Relaxed crystal structures

K2ZnV2O7 (P42/mnm), relaxed in r2SCAN+rVV10:
{"group": "P4_2/mnm", "cell": {"a": 8.294, "c": 11.238}, "sites": [["K", "4f", 0.3556, 0.3556, 0], ["K", "4g", 0.1824, 0.8176, 0], ["Zn", "4d", 0, 0.5, 0.25], ["V", "8j", 0.1427, 0.1427, 0.2111], ["O", "4e", 0, 0, 0.1521], ["O", "8j", 0.1398, 0.1398, 0.3573], ["O", "16k", 0.0899, 0.3265, 0.155]]}

K2ZnV2O7 (P-421m), relaxed in r2SCAN+rVV10:
{"group": "P-42_1m", "cell": {"a": 8.393, "c": 5.511}, "sites": [["K", "4e", 0.3407, 0.1593, 0.5092], ["Zn", "2a", 0, 0, 0], ["V", "4e", 0.1433, 0.3567, 0.948], ["O", "2c", 0.5, 0, 0.1562], ["O", "4e", 0.1468, 0.3532, 0.2466], ["O", "8f", 0.0891, 0.1785, 0.8236]]}

K2MnV2O7 (P-421m), relaxed in r2SCAN+rVV10:
{"group": "P-42_1m", "cell": {"a": 8.543, "c": 5.439}, "sites": [["K", "4e", 0.3402, 0.1598, 0.5101], ["Mn", "2a", 0, 0, 0], ["V", "4e", 0.1411, 0.3589, 0.9457], ["O", "2c", 0.5, 0, 0.1585], ["O", "4e", 0.1457, 0.3543, 0.249], ["O", "8f", 0.0879, 0.1831, 0.8216]]}

K2CuV2O7 (P-421m), relaxed in r2SCAN+rVV10:
{"group": "P-42_1m", "cell": {"a": 8.612, "c": 5.245}, "sites": [["K", "4e", 0.3374, 0.1626, 0.5074], ["Cu", "2a", 0, 0, 0], ["V", "4e", 0.139, 0.361, 0.9804], ["O", "2c", 0.5, 0, 0.1389], ["O", "4e", 0.1367, 0.3633, 0.294], ["O", "8f", 0.0915, 0.1825, 0.8635]]}

K2MnV2O7 (P42/mnm), relaxed in r2SCAN+rVV10:
{"group": "P4_2/mnm", "cell": {"a": 8.419, "c": 11.151}, "sites": [["K", "4f", 0.3564, 0.3564, 0], ["K", "4g", 0.1834, 0.8166, 0], ["Mn", "4d", 0, 0.5, 0.25], ["V", "8j", 0.1408, 0.1408, 0.2087], ["O", "4e", 0, 0, 0.1502], ["O", "8j", 0.1394, 0.1394, 0.3567], ["O", "16k", 0.0888, 0.3223, 0.1527]]}

K2MnV2O7 (C2/c), relaxed in r2SCAN+rVV10:
{"group": "C2/c", "cell": {"a": 9.969, "b": 5.494, "c": 12.872, "beta": 105.6}, "sites": [["K", "8f", 0.154, 0.7052, 0.1779], ["Mn", "4c", 0.25, 0.25, 0], ["V", "8f", 0.9671, 0.2144, 0.1218], ["O", "4e", 0, 0.37, 0.25], ["O", "8f", 0.1269, 0.1593, 0.1028], ["O", "8f", 0.872, 0.4146, 0.0352], ["O", "8f", 0.8822, -0.0508, 0.1295]]}
